Relaxed point defects in SiB3 (Imma)

Each is one defect in a periodic cell, named by the atoms that it adds and removes. Nearby atoms may have rearranged, and its site needn't be the most stable one. Unless it was free, the lattice is the bulk crystal's, which may come from another functional.

Be in place of one Si atom (B96BeSi31, charge +1, atomic moments summing to 0.6 μB), loosely relaxed in r2SCAN:
128
Lattice="8.3634 0 6.2053 -8.3634 0 6.2053 0 -12.5546 0" pbc="T T T"
Si -0.002 -10.606 0.003
B -0.009 -11.599 1.709
B -0.007 -7.232 1.71
B 0.008 -5.421 1.68
B 0.005 -0.857 1.679
B -1.465 -12.529 2.138
B 1.467 -12.505 2.135
B -1.462 -6.302 2.136
B 1.467 -6.328 2.137
Si -1.914 -3.138 2.698
Si 1.931 -3.14 2.701
Be 2.043 -9.41 3.049
B -0.939 -11.135 3.116
B 0.892 -11.102 3.122
Si -4.161 -10.613 3.093
B -0.939 -7.698 3.113
B 0.897 -7.738 3.122
B -0.917 -4.876 3.083
B 0.941 -4.885 3.085
Si -4.173 -4.332 3.118
Si 4.181 -4.334 3.118
Si -4.177 -1.95 3.119
Si 4.17 -1.944 3.118
B -0.917 -1.4 3.084
B 0.939 -1.391 3.083
Si -1.937 -9.414 3.496
B 1.469 -12.538 4.063
B -1.465 -6.261 4.064
B 1.467 -6.297 4.064
B -1.464 -0.015 4.067
B -0.002 -11.661 4.515
B -0.005 -7.17 4.513
B 0.008 -5.361 4.491
B 0.009 -0.918 4.492
B -4.175 -11.689 4.785
B 4.177 -11.658 4.782
B 4.175 -7.174 4.781
B -4.179 -7.143 4.786
B 4.173 -5.356 4.81
B -4.183 -5.34 4.815
B -4.18 -0.938 4.815
B 4.175 -0.922 4.811
B -5.644 -6.256 5.239
B -2.719 -6.254 5.24
B 2.714 -6.267 5.247
B 5.643 -6.267 5.236
B -5.642 -0.021 5.236
B -2.717 -0.026 5.242
B 2.716 -0.01 5.246
B 5.644 -0.012 5.238
Si -6.115 -9.416 5.801
Si -2.274 -9.417 5.796
Si 6.119 -9.417 5.787
B -5.107 -11.142 6.18
B -3.252 -11.149 6.193
B 3.26 -11.149 6.195
B 5.119 -11.135 6.189
Si -0.051 -10.615 6.219
Si 2.229 -9.416 6.213
Si -0.065 -8.213 6.217
Si 8.35 -8.224 6.21
B -5.109 -7.692 6.183
B -3.254 -7.682 6.191
B 3.259 -7.684 6.194
B 5.117 -7.697 6.187
B -5.111 -4.866 6.223
B -3.254 -4.862 6.222
B 3.254 -4.867 6.218
B 5.109 -4.867 6.212
Si 0.009 -4.334 6.182
Si -0.002 -1.947 6.183
B -5.113 -1.412 6.221
B -3.255 -1.414 6.224
B 3.252 -1.413 6.217
B 5.109 -1.41 6.214
Si -6.113 -3.138 6.609
Si -2.252 -3.139 6.604
Si 2.251 -3.139 6.597
Si 6.117 -3.14 6.59
B -5.645 -12.525 7.164
B -2.72 -12.537 7.173
B 2.72 -12.544 7.171
B 5.648 -12.534 7.16
B -5.644 -6.305 7.167
B -2.719 -6.296 7.17
B 2.72 -6.289 7.172
B 5.649 -6.3 7.158
B -4.182 -11.616 7.598
B 4.191 -11.621 7.6
B -4.181 -7.215 7.597
B 4.193 -7.213 7.598
B -4.184 -5.41 7.625
B 4.188 -5.403 7.622
B -4.187 -0.867 7.626
B 4.185 -0.875 7.623
B 0.002 -11.631 7.919
B 0.003 -7.202 7.919
B 0.003 -5.401 7.885
B -0.001 -0.877 7.885
B -1.462 -12.535 8.344
B 1.465 -12.54 8.342
B -1.462 -6.295 8.342
B 1.466 -6.295 8.343
Si -1.934 -3.139 8.909
Si 1.933 -3.14 8.905
B -0.92 -11.139 9.321
B 0.931 -11.149 9.32
Si -4.181 -10.58 9.292
Si -4.181 -8.25 9.291
Si 4.191 -8.219 9.298
B -0.922 -7.695 9.319
B 0.929 -7.683 9.322
B -0.928 -4.864 9.289
B 0.93 -4.862 9.291
B -0.928 -1.416 9.291
B 0.929 -1.416 9.289
Si -1.932 -9.417 9.686
Si 1.941 -9.417 9.669
B -1.464 -6.26 10.266
B 1.465 -6.257 10.27
B -1.462 -0.016 10.267
B 1.466 -0.024 10.268
B 0.005 -11.687 10.724
B 0 -7.147 10.724
B 0 -5.344 10.695
B 0.002 -0.934 10.696
Si 0.013 -4.335 12.394
Si 0.004 -1.944 12.394

Sb in place of one Si atom (B96SbSi31, charge +1), loosely relaxed in r2SCAN:
128
Lattice="8.3634 0 6.2053 -8.3634 0 6.2053 0 -12.5546 0" pbc="T T T"
Si 0.008 -10.614 0.015
Si -0.003 -8.219 0.015
B -0.026 -11.653 1.695
B -0.024 -7.18 1.695
B -0.013 -5.381 1.676
B -0.016 -0.897 1.676
B -1.477 -6.273 2.134
B 1.45 -6.268 2.127
B -1.478 -0.004 2.136
B 1.449 -0.012 2.125
Si -1.952 -3.138 2.699
Si 1.936 -3.14 2.699
B -0.951 -11.163 3.111
B 0.861 -11.235 3.104
B -0.952 -7.671 3.109
B 0.859 -7.598 3.106
B -0.938 -4.847 3.083
B 0.917 -4.842 3.084
Si -4.191 -4.329 3.116
Si 4.192 -4.328 3.115
Si -4.201 -1.949 3.116
Si 4.182 -1.949 3.115
B -0.939 -1.432 3.085
B 0.916 -1.435 3.082
Sb 2.031 -9.416 3.411
Si -1.938 -9.416 3.486
B -1.479 -6.236 4.058
B 1.449 -6.232 4.068
B -1.477 -0.041 4.061
B 1.452 -0.048 4.066
B -0.021 -11.71 4.525
B -0.025 -7.122 4.524
B -0.014 -5.322 4.49
B -0.012 -0.956 4.49
B -4.182 -11.687 4.782
B 4.203 -11.694 4.789
B -4.186 -7.145 4.782
B 4.2 -7.138 4.789
B -4.191 -5.339 4.812
B 4.183 -5.338 4.812
B -4.188 -0.939 4.812
B 4.186 -0.94 4.812
B -5.647 -6.258 5.245
B 2.719 -6.256 5.23
B -2.726 -6.245 5.23
B 5.651 -6.244 5.25
B -5.645 -0.019 5.242
B -2.725 -0.034 5.232
B 2.721 -0.021 5.228
B 5.653 -0.035 5.252
Si -6.109 -9.416 5.806
Si -2.255 -9.417 5.79
Si 6.121 -9.417 5.839
Si 2.244 -9.415 5.95
B -3.246 -11.151 6.178
B 3.265 -11.151 6.187
B 5.118 -11.151 6.198
B -5.106 -11.143 6.191
Si -0.022 -10.618 6.215
Si -0.033 -8.214 6.215
B -5.107 -7.691 6.194
B -3.247 -7.681 6.176
B 3.263 -7.682 6.189
B 5.118 -7.68 6.196
B -5.112 -4.862 6.221
B -3.257 -4.855 6.211
B 3.249 -4.861 6.215
B 5.103 -4.854 6.22
Si 0 -4.326 6.19
Si -0.011 -1.952 6.19
B -5.113 -1.417 6.218
B -3.258 -1.422 6.214
B 3.249 -1.418 6.212
B 5.103 -1.423 6.222
Si -6.116 -3.138 6.602
Si -2.25 -3.14 6.601
Si 2.243 -3.138 6.597
Si 6.108 -3.14 6.602
B 5.637 -12.552 7.173
B -5.644 -12.537 7.172
B -2.713 -12.549 7.155
B 2.717 -12.538 7.161
B -5.642 -6.294 7.175
B -2.711 -6.284 7.152
B 2.718 -6.293 7.163
B 5.638 -6.282 7.171
B -4.165 -11.633 7.583
B 4.181 -11.63 7.596
B -4.162 -7.199 7.583
B 4.182 -7.202 7.596
B -4.176 -5.399 7.62
B 4.175 -5.398 7.622
B -4.18 -0.879 7.62
B 4.172 -0.881 7.621
B -0.002 -11.623 7.915
B 0 -7.21 7.915
B 0.005 -5.405 7.884
B 0.001 -0.873 7.884
B -1.462 -12.543 8.337
B 1.463 -12.535 8.336
B -1.461 -6.288 8.335
B 1.464 -6.299 8.338
Si -1.931 -3.138 8.904
Si 1.932 -3.14 8.9
B -0.922 -11.159 9.323
B 0.933 -11.143 9.319
Si -3.977 -10.668 9.282
Si 4.181 -10.613 9.289
Si -3.985 -8.165 9.282
Si 4.17 -8.22 9.289
B -0.923 -7.675 9.321
B 0.932 -7.689 9.322
B -0.924 -4.86 9.287
B 0.931 -4.863 9.289
B -0.925 -1.419 9.29
B 0.93 -1.415 9.286
Si -1.879 -9.416 9.748
Si 1.933 -9.417 9.709
B 1.464 -6.257 10.272
B -1.46 -6.246 10.275
B -1.458 -0.03 10.278
B 1.466 -0.022 10.269
B 0.004 -11.688 10.726
B 0 -7.144 10.726
B 0.004 -5.339 10.694
B 0.006 -0.94 10.694
Si 0.001 -4.323 12.385
Si -0.009 -1.955 12.385

Sb in place of one Si atom (B96SbSi31, charge -1), loosely relaxed in r2SCAN:
128
Lattice="8.3634 0 6.2053 -8.3634 0 6.2053 0 -12.5546 0" pbc="T T T"
B -0.06 -7.196 1.702
B -0.04 -5.401 1.678
B 0.033 -0.887 1.698
B 0.037 -11.676 1.797
B -1.516 -6.282 2.143
B 1.426 -6.301 2.121
B 1.511 -12.551 2.165
B -1.438 -12.545 2.158
Si 1.941 -3.157 2.698
Si -1.943 -3.128 2.701
Si -4.13 -10.614 3.087
Si 4.138 -8.209 3.083
B -0.965 -7.675 3.118
B 0.888 -7.693 3.1
B -0.967 -4.854 3.082
B 0.896 -4.862 3.069
Si -4.187 -4.331 3.114
Si 4.177 -4.322 3.109
Si -4.18 -1.946 3.113
Si 4.187 -1.936 3.122
B -0.898 -1.43 3.092
B 0.968 -1.433 3.099
B -0.904 -11.156 3.154
B 0.961 -11.166 3.162
Si -1.931 -9.419 3.494
Si 1.927 -9.412 3.492
B 1.419 -6.238 4.043
B -1.492 -6.242 4.065
B -1.422 -0.055 4.077
B 1.493 -0.041 4.089
B 0.026 -11.709 4.548
B -0.029 -7.139 4.512
B -0.032 -5.331 4.481
B 0.034 -0.96 4.502
B -4.087 -11.73 4.768
B 4.201 -11.673 4.784
B -4.189 -7.136 4.775
B 4.085 -7.096 4.763
B -4.196 -5.338 4.813
B 4.128 -5.305 4.81
B -4.138 -0.963 4.817
B 4.206 -0.921 4.82
B -5.664 -6.257 5.241
B -2.733 -6.248 5.241
B 2.645 -6.197 5.235
B 5.577 -6.238 5.226
B -5.585 -0.022 5.231
B 5.671 -0.001 5.248
B -2.656 -0.079 5.251
B 2.744 -0.015 5.253
Si -5.859 -9.458 5.777
Si -2.229 -9.419 5.81
Si 2.231 -9.404 5.806
Si 5.948 -9.307 5.819
B 4.943 -7.671 6.149
B -3.157 -11.196 6.179
B -4.951 -11.145 6.152
B 3.272 -11.125 6.186
B 5.127 -11.111 6.193
Si 0.019 -10.605 6.226
Si -0.016 -8.213 6.217
Si 7.923 -8.102 6.216
B -5.102 -7.683 6.185
B -3.26 -7.686 6.18
B 3.149 -7.625 6.173
B -5.125 -4.863 6.219
B -3.265 -4.863 6.219
B 3.202 -4.824 6.22
B 5.074 -4.849 6.214
Si 0.018 -4.34 6.188
Si -0.012 -1.954 6.201
Si -8.346 -1.944 6.193
B -5.086 -1.413 6.222
B -3.22 -1.446 6.23
B 3.276 -1.399 6.227
B 5.132 -1.396 6.226
Sb -8.083 -10.483 6.257
Si -2.241 -3.158 6.607
Si -6.115 -3.132 6.599
Si 2.245 -3.104 6.609
Si 6.111 -3.133 6.598
B -5.593 -12.524 7.163
B 2.739 -12.522 7.163
B 5.67 -12.515 7.173
B -5.666 -6.301 7.162
B -2.73 -6.292 7.16
B 2.656 -6.257 7.166
B 5.582 -6.289 7.153
B -2.667 -0.014 7.169
B -4.116 -11.632 7.586
B 4.197 -11.607 7.591
B -4.187 -7.204 7.589
B 4.112 -7.186 7.577
B -4.195 -5.407 7.62
B 4.138 -5.382 7.615
B -4.15 -0.88 7.624
B 4.201 -0.854 7.627
B 0.018 -11.613 7.922
B -0.019 -7.215 7.926
B -0.02 -5.404 7.891
B 0.021 -0.87 7.891
B 1.485 -12.535 8.335
B -1.484 -6.288 8.337
B -1.434 -12.541 8.354
B 1.431 -6.288 8.362
Si -1.934 -3.129 8.913
Si 1.933 -3.145 8.912
B -0.91 -11.131 9.333
B 0.964 -11.145 9.313
Si -4.145 -10.602 9.279
Si 4.145 -8.212 9.27
B -0.964 -7.678 9.321
B -0.955 -4.853 9.284
B 0.905 -4.861 9.297
B -0.906 -1.414 9.295
B 0.956 -1.419 9.285
B 0.898 -7.693 9.352
Si -1.955 -9.402 9.735
Si 1.962 -9.414 9.711
B 1.431 -6.253 10.281
B -1.511 -6.239 10.252
B -1.438 -0.021 10.271
B 1.509 -0.029 10.253
B 0.037 -11.722 10.682
B -0.051 -7.131 10.734
B -0.036 -5.335 10.693
B 0.033 -0.94 10.695
Si -0.021 -4.329 12.391

Sb in place of one Si atom (B96SbSi31, atomic moments summing to 0.5 μB), loosely relaxed in r2SCAN:
128
Lattice="8.3634 0 6.2053 -8.3634 0 6.2053 0 -12.5546 0" pbc="T T T"
B -0.042 -7.182 1.715
B -0.022 -5.391 1.685
B 0.015 -0.89 1.702
B 0.018 -11.682 1.811
B 1.442 -6.295 2.127
B 1.492 -12.552 2.167
B -1.456 -12.547 2.164
B -1.497 -6.274 2.151
Si -1.94 -3.133 2.705
Si 1.937 -3.149 2.702
Si -4.151 -10.611 3.085
B -0.953 -7.676 3.12
B 0.903 -7.69 3.103
B -0.948 -4.851 3.091
B 0.914 -4.859 3.08
Si -4.185 -4.326 3.116
Si 4.179 -4.321 3.112
Si -4.182 -1.948 3.115
Si 4.183 -1.942 3.121
B -0.916 -1.43 3.1
B 0.949 -1.431 3.103
B -0.921 -11.156 3.16
B 0.95 -11.162 3.164
Si -1.93 -9.414 3.501
Si 1.925 -9.413 3.499
B -1.478 -6.242 4.07
B 1.44 -6.249 4.051
B -1.442 -0.046 4.083
B 1.479 -0.041 4.091
B -0.016 -7.142 4.516
B -0.014 -5.334 4.488
B 0.017 -0.956 4.506
B 0.014 -11.706 4.551
B -4.123 -11.714 4.772
B 4.189 -11.678 4.785
B -4.183 -7.136 4.78
B 4.13 -7.116 4.772
B -4.189 -5.336 4.813
B 4.149 -5.315 4.81
B -4.158 -0.953 4.816
B 4.196 -0.926 4.818
B -5.654 -6.253 5.24
B -2.725 -6.247 5.242
B 2.678 -6.223 5.235
B 5.606 -6.232 5.225
B -5.61 -0.022 5.231
B 5.658 -0.006 5.242
B -2.685 -0.06 5.25
B 2.733 -0.02 5.251
Si -5.901 -9.441 5.771
Si -2.24 -9.415 5.811
Si 2.241 -9.406 5.805
Si 5.988 -9.338 5.796
B -3.194 -11.175 6.183
B -5.01 -11.148 6.165
B 3.261 -11.134 6.187
B 5.112 -11.121 6.19
Si 0.011 -10.604 6.226
Si -0.009 -8.217 6.218
Si 7.993 -8.052 6.212
B -5.101 -7.68 6.188
B -3.254 -7.681 6.185
B 3.194 -7.651 6.181
B 5.022 -7.658 6.169
B -5.118 -4.861 6.219
B -3.26 -4.858 6.218
B 3.224 -4.84 6.219
B 5.087 -4.845 6.215
Si 0.014 -4.335 6.188
Si -0.007 -1.96 6.198
B -5.1 -1.414 6.221
B -3.24 -1.435 6.226
B 3.269 -1.408 6.223
B 5.124 -1.4 6.224
Sb -8.171 -10.518 6.251
Si -6.114 -3.134 6.603
Si -2.247 -3.148 6.602
Si 2.249 -3.118 6.603
Si 6.109 -3.131 6.605
B -5.617 -12.527 7.168
B 2.73 -12.53 7.163
B 5.658 -12.52 7.174
B -5.656 -6.295 7.165
B -2.723 -6.287 7.162
B 2.684 -6.271 7.167
B 5.609 -6.278 7.165
B -2.691 -0.005 7.167
B -4.142 -11.63 7.589
B 4.188 -11.613 7.592
B -4.182 -7.2 7.591
B 4.144 -7.191 7.587
B -4.188 -5.402 7.621
B 4.155 -5.385 7.619
B -4.167 -0.878 7.625
B 4.192 -0.86 7.626
B 0.009 -11.62 7.913
B -0.008 -7.21 7.921
B -0.006 -5.402 7.886
B 0.009 -0.874 7.885
B -1.449 -12.542 8.344
B 1.474 -12.539 8.331
B -1.472 -6.284 8.333
B 1.448 -6.291 8.355
Si -1.934 -3.133 8.902
Si 1.934 -3.14 8.904
B -0.923 -11.138 9.315
B 0.951 -11.144 9.304
Si -4.167 -10.604 9.283
Si -4.204 -8.213 9.287
Si 4.168 -8.215 9.279
B -0.95 -7.676 9.317
B 0.911 -7.688 9.34
B -0.94 -4.85 9.279
B 0.92 -4.857 9.291
B -0.919 -1.418 9.288
B 0.942 -1.42 9.282
Si -1.944 -9.405 9.711
Si 1.953 -9.414 9.704
B -1.492 -6.233 10.25
B 1.447 -6.249 10.276
B -1.455 -0.025 10.261
B 1.492 -0.03 10.251
B 0.019 -11.731 10.661
B -0.033 -7.117 10.717
B -0.019 -5.326 10.689
B 0.016 -0.945 10.69
Si -0.009 -4.322 12.392
Si 0.004 -1.945 12.398

Ni in place of one B atom (B95NiSi32, charge -1), loosely relaxed in r2SCAN:
128
Lattice="8.3634 0 6.2053 -8.3634 0 6.2053 0 -12.5546 0" pbc="T T T"
Si 0.04 -10.595 0.04
Si -0.016 -8.216 0.031
B -0.058 -11.722 1.692
B 0 -7.201 1.73
B 0.003 -5.398 1.697
B -0.054 -0.946 1.659
B 1.447 -0.134 2.017
B -1.509 -0.005 2.139
B -1.458 -6.284 2.157
B 1.461 -6.283 2.156
Si 1.93 -3.156 2.688
Si -1.939 -3.144 2.703
Ni 1.185 -10.922 2.929
B -0.991 -11.154 3.084
Si 3.633 -10.778 3.059
Si -4.086 -10.612 3.068
B -0.931 -7.675 3.135
B 0.9 -7.639 3.147
B -0.928 -4.853 3.098
B 0.928 -4.853 3.1
Si -4.185 -4.331 3.139
Si 4.195 -4.342 3.13
Si -4.148 -1.956 3.095
Si 4.149 -1.957 3.101
B 0.911 -1.455 3.052
B -0.955 -1.431 3.089
Si -1.924 -9.41 3.496
Si 2.114 -9.101 3.651
B 1.488 -0.072 4.004
B -1.478 -0.024 4.046
B -1.468 -6.241 4.08
B 1.457 -6.229 4.096
B -0.01 -11.628 4.451
B -0.014 -7.121 4.547
B -0.007 -5.317 4.509
B 0.013 -0.907 4.458
B -4.163 -11.702 4.758
B 4.137 -11.699 4.762
B -4.181 -7.158 4.807
B 4.21 -7.144 4.801
B -4.181 -5.35 4.836
B 4.198 -5.343 4.833
B -4.148 -0.954 4.782
B 4.159 -0.946 4.803
B -5.628 -0.06 5.179
B -2.707 -0.03 5.249
B 2.698 -0.043 5.249
B 5.62 -0.019 5.212
B -5.636 -6.265 5.266
B -2.72 -6.259 5.255
B 2.736 -6.253 5.26
B 5.663 -6.248 5.264
Si -6.105 -9.431 5.799
Si -2.254 -9.427 5.806
Si 6.111 -9.416 5.775
Si 2.27 -9.385 5.918
B -5.122 -11.184 6.14
B -3.273 -11.153 6.19
B 3.237 -11.158 6.181
B 5.09 -11.141 6.152
Si 0.017 -10.608 6.193
Si -0.012 -8.216 6.239
B -5.1 -7.707 6.219
B -3.247 -7.695 6.206
B 3.284 -7.666 6.234
B 5.126 -7.68 6.216
B -5.103 -4.884 6.246
B -3.248 -4.874 6.24
B 3.268 -4.859 6.237
B 5.12 -4.858 6.238
Si 0.004 -4.309 6.206
Si -0.001 -1.906 6.169
B -5.089 -1.467 6.154
B -3.242 -1.428 6.209
B 3.237 -1.426 6.22
B 5.096 -1.42 6.2
Si -6.111 -3.161 6.589
Si -2.238 -3.148 6.606
Si 2.243 -3.146 6.61
Si 6.112 -3.141 6.603
B 5.627 -12.543 7.13
B -5.672 -0.062 7.056
B -2.745 -12.535 7.179
B 2.708 -12.544 7.171
B -5.632 -6.313 7.201
B -2.707 -6.308 7.188
B 2.739 -6.279 7.195
B 5.658 -6.284 7.191
B -4.246 -11.658 7.564
B 4.179 -11.624 7.575
B -4.165 -7.236 7.636
B 4.201 -7.191 7.629
B -4.17 -5.425 7.646
B 4.198 -5.392 7.645
B -4.207 -0.9 7.589
B 4.174 -0.878 7.608
B -0.013 -11.608 7.91
B 0.02 -7.203 7.939
B 0.014 -5.398 7.905
B -0.018 -0.851 7.878
B -1.482 -12.514 8.347
B 1.449 -12.53 8.339
B -1.444 -6.299 8.364
B 1.481 -6.285 8.362
Si -1.933 -3.133 8.913
Si 1.935 -3.128 8.915
B -0.943 -11.105 9.321
B 0.923 -11.125 9.316
Si -4.041 -8.299 9.326
Si 4.152 -8.233 9.312
B 0.948 -7.674 9.345
B -0.918 -4.859 9.305
B 0.944 -4.853 9.307
B -0.941 -1.401 9.281
B 0.911 -1.411 9.274
B -0.882 -7.694 9.354
Si -1.925 -9.364 9.672
Si 1.94 -9.404 9.692
B 1.461 -0.028 10.243
B -1.443 -6.253 10.289
B 1.481 -6.244 10.29
B -1.473 -0.004 10.259
B 0.002 -11.686 10.722
B 0.025 -7.13 10.746
B 0.016 -5.336 10.71
B -0.008 -0.928 10.684
Si 0.01 -4.337 12.4
Si -0.043 -1.97 12.368

Ni in place of one B atom (B95NiSi32, charge +1), loosely relaxed in r2SCAN:
128
Lattice="8.3634 0 6.2053 -8.3634 0 6.2053 0 -12.5546 0" pbc="T T T"
B 0.078 -11.621 1.74
B 0.004 -7.214 1.713
B 0.006 -5.411 1.679
B 0.077 -0.86 1.689
B -1.4 -12.529 2.142
B -1.459 -6.296 2.137
B 1.467 -6.297 2.138
Ni 1.883 -12.51 2.257
Si -1.89 -3.132 2.704
Si 1.944 -3.131 2.714
Si -4.113 -10.585 3.058
Si 4.111 -10.619 3.093
B -0.924 -7.686 3.121
B 0.927 -7.687 3.125
B -0.923 -4.863 3.082
B 0.924 -4.858 3.083
Si -4.177 -4.339 3.119
Si 4.202 -4.333 3.119
Si -4.118 -1.973 3.086
Si 4.112 -1.935 3.125
B -0.882 -1.407 3.101
B -0.883 -11.148 3.151
B 0.946 -1.411 3.231
B 0.932 -11.139 3.298
Si -1.896 -9.414 3.513
Si 1.941 -9.394 3.556
B -1.462 -6.25 4.067
B 1.465 -6.251 4.071
B -1.449 -0.023 4.091
B 1.43 -0.022 4.288
B 0.001 -7.14 4.523
B 0.001 -5.337 4.49
B -0.042 -11.698 4.627
B -0.035 -0.935 4.58
B -4.129 -11.681 4.715
B 4.179 -11.69 4.804
B -4.179 -7.143 4.784
B 4.18 -7.148 4.79
B -4.182 -5.341 4.817
B 4.183 -5.336 4.82
B -4.13 -0.952 4.751
B 4.178 -0.919 4.831
B -5.598 -0.028 5.074
B -5.646 -6.257 5.236
B -2.719 -6.254 5.241
B 2.72 -6.251 5.245
B 5.645 -6.256 5.238
B 5.651 -0.016 5.247
B -2.728 -0.026 5.251
B 2.728 -0.017 5.348
Si -6.119 -9.391 5.75
Si -2.262 -9.408 5.805
Si 2.258 -9.413 5.848
Si 6.118 -9.414 5.807
B -5.104 -11.108 6.052
B -5.111 -1.462 6.09
B -3.276 -11.134 6.178
B 3.279 -11.133 6.225
B 5.129 -11.137 6.192
Si -8.3 -10.604 6.243
Si 0 -8.207 6.227
Si 8.342 -8.216 6.214
B -5.109 -7.692 6.182
B -3.257 -7.687 6.187
B 3.255 -7.681 6.201
B 5.112 -7.686 6.191
B -5.113 -4.872 6.223
B -3.258 -4.865 6.225
B 3.256 -4.858 6.225
B 5.117 -4.86 6.221
Si 0.011 -4.337 6.19
Si -0.051 -1.975 6.231
Si -8.337 -1.945 6.2
B -3.279 -1.425 6.218
B 5.132 -1.41 6.221
Si -0.052 -10.584 6.269
B 3.283 -1.419 6.255
Si -6.124 -3.151 6.586
Si -2.272 -3.144 6.616
Si 2.26 -3.129 6.617
Si 6.13 -3.136 6.614
B -5.656 -12.545 6.793
B -2.791 -12.532 7.208
B 2.749 -12.533 7.211
B 5.687 -12.53 7.169
B -5.647 -6.303 7.167
B -2.722 -6.299 7.17
B 2.723 -6.288 7.175
B 5.65 -6.294 7.168
B -4.305 -11.618 7.558
B 4.224 -11.622 7.607
B -4.187 -7.219 7.594
B 4.189 -7.2 7.597
B -4.187 -5.411 7.626
B 4.191 -5.398 7.626
B -4.304 -0.869 7.59
B 4.225 -0.868 7.638
B -0.034 -11.628 7.931
B -0.003 -7.197 7.915
B -0.002 -5.399 7.887
B -0.035 -0.868 7.899
B 1.446 -12.537 8.334
B -1.467 -6.292 8.341
B 1.462 -6.289 8.342
B -1.503 -12.533 8.375
Si -1.944 -3.13 8.912
Si 1.928 -3.133 8.904
B -0.935 -11.141 9.348
B 0.912 -11.136 9.312
Si -4.17 -8.23 9.294
Si 4.183 -8.208 9.288
B -0.931 -7.688 9.315
B 0.925 -7.682 9.312
B -0.932 -4.862 9.289
B 0.928 -4.858 9.292
B -0.942 -1.414 9.317
B 0.908 -1.421 9.284
Si -1.932 -9.416 9.71
Si 1.925 -9.413 9.664
B 1.46 -0.021 10.207
B -1.466 -6.256 10.266
B 1.461 -6.256 10.268
B -1.458 -0.016 10.295
B 0.016 -11.689 10.741
B -0.002 -7.147 10.719
B -0.004 -5.344 10.691
B 0.011 -0.926 10.709
Si -0.008 -4.344 12.387

Ni in place of one B atom (B95NiSi32, charge +3), loosely relaxed in r2SCAN:
128
Lattice="8.3634 0 6.2053 -8.3634 0 6.2053 0 -12.5546 0" pbc="T T T"
Si -0.005 -8.224 0.032
B 0.006 -0.895 1.635
B 0.004 -11.657 1.657
B 0.002 -7.231 1.732
B 0.002 -5.429 1.688
B -1.466 -6.314 2.146
B 1.47 -6.315 2.146
B -1.458 -0.023 2.083
B 1.464 -0.023 2.088
Si -1.948 -3.173 2.672
Si 1.952 -3.173 2.666
B -0.959 -11.161 3.01
B 0.965 -11.162 3.011
B -0.922 -1.466 3.018
B 0.928 -1.467 3.022
Si -4.139 -10.607 3.095
Si 4.147 -10.607 3.096
B -0.923 -7.697 3.145
B 0.924 -7.695 3.147
B -0.929 -4.868 3.076
B 0.931 -4.866 3.078
Si -4.186 -4.344 3.129
Si 4.192 -4.345 3.126
Si -4.178 -1.962 3.112
Si 4.172 -1.962 3.112
Si -1.883 -9.436 3.517
Si 1.883 -9.434 3.523
B -1.493 -0.097 3.975
B 1.498 -0.094 3.977
B -1.47 -6.243 4.066
B 1.469 -6.244 4.068
B -0.001 -1.05 4.438
B -0.002 -7.094 4.511
B 0 -5.317 4.487
Ni -0.002 -11.544 4.747
B -4.134 -11.677 4.789
B 4.138 -11.678 4.79
B -4.175 -7.153 4.791
B 4.175 -7.155 4.79
B -4.181 -5.35 4.823
B 4.182 -5.349 4.822
B -4.13 -0.94 4.803
B 4.132 -0.94 4.802
B -2.714 -6.251 5.244
B 2.715 -6.251 5.246
B -5.609 -0.027 5.226
B 5.611 -0.029 5.225
B -5.64 -6.267 5.253
B 5.643 -6.268 5.252
B -2.669 -0.008 5.292
B 2.671 -0.009 5.293
Si -6.101 -9.427 5.819
Si 6.106 -9.429 5.823
Si -2.237 -9.434 5.863
Si 2.242 -9.435 5.859
B -5.092 -11.147 6.188
B -3.249 -11.14 6.22
B 3.253 -11.142 6.22
B 5.096 -11.147 6.19
B -5.104 -7.703 6.197
B -3.242 -7.679 6.186
B 3.246 -7.678 6.189
B 5.106 -7.701 6.196
B -5.104 -4.877 6.226
B -3.255 -4.864 6.227
B 3.26 -4.865 6.23
B 5.106 -4.88 6.228
Si -8.354 -4.354 6.198
Si 0.007 -4.335 6.199
Si -0.005 -1.964 6.201
B -5.076 -1.429 6.206
B -3.224 -1.423 6.232
B 3.227 -1.426 6.231
B 5.078 -1.429 6.204
Si -0.014 -7.998 6.253
Si 0.015 -10.225 6.624
Si -2.245 -3.151 6.617
Si 2.246 -3.151 6.615
Si -6.096 -3.147 6.571
Si 6.106 -3.145 6.56
B -5.621 -12.552 7.141
B 5.625 -0.001 7.14
B -2.71 -12.541 7.184
B 2.713 -12.541 7.183
B -5.639 -6.31 7.179
B -2.711 -6.295 7.179
B 2.715 -6.291 7.181
B 5.644 -6.31 7.178
B -4.183 -11.634 7.606
B 4.187 -11.636 7.606
B -4.173 -7.219 7.598
B 4.177 -7.221 7.598
B -4.18 -5.413 7.632
B 4.184 -5.413 7.635
B -4.171 -0.884 7.624
B 4.172 -0.885 7.623
B 0.002 -11.686 7.949
B 0.003 -5.371 7.922
B 0 -0.883 7.886
B 0.001 -7.145 7.98
B -1.47 -12.545 8.356
B 1.471 -12.548 8.356
B -1.469 -6.273 8.37
B 1.472 -6.277 8.371
Si -1.936 -3.136 8.925
Si 1.936 -3.138 8.924
B -0.944 -11.136 9.325
B 0.947 -11.136 9.323
Si -4.148 -8.212 9.299
Si 4.148 -8.214 9.298
B -0.929 -7.677 9.343
B 0.933 -7.678 9.345
B -0.931 -4.85 9.325
B 0.931 -4.851 9.326
B -0.93 -1.421 9.291
B 0.929 -1.422 9.29
Si -1.934 -9.415 9.727
Si 1.936 -9.416 9.727
B -1.466 -6.254 10.294
B 1.468 -6.257 10.295
B -1.478 -0.029 10.267
B 1.481 -0.033 10.268
B 0.003 -11.685 10.719
B -0.001 -7.15 10.749
B 0.001 -5.349 10.716
B -0.002 -0.924 10.687
Si 0.009 -10.597 12.401
Si 0.007 -1.974 12.366
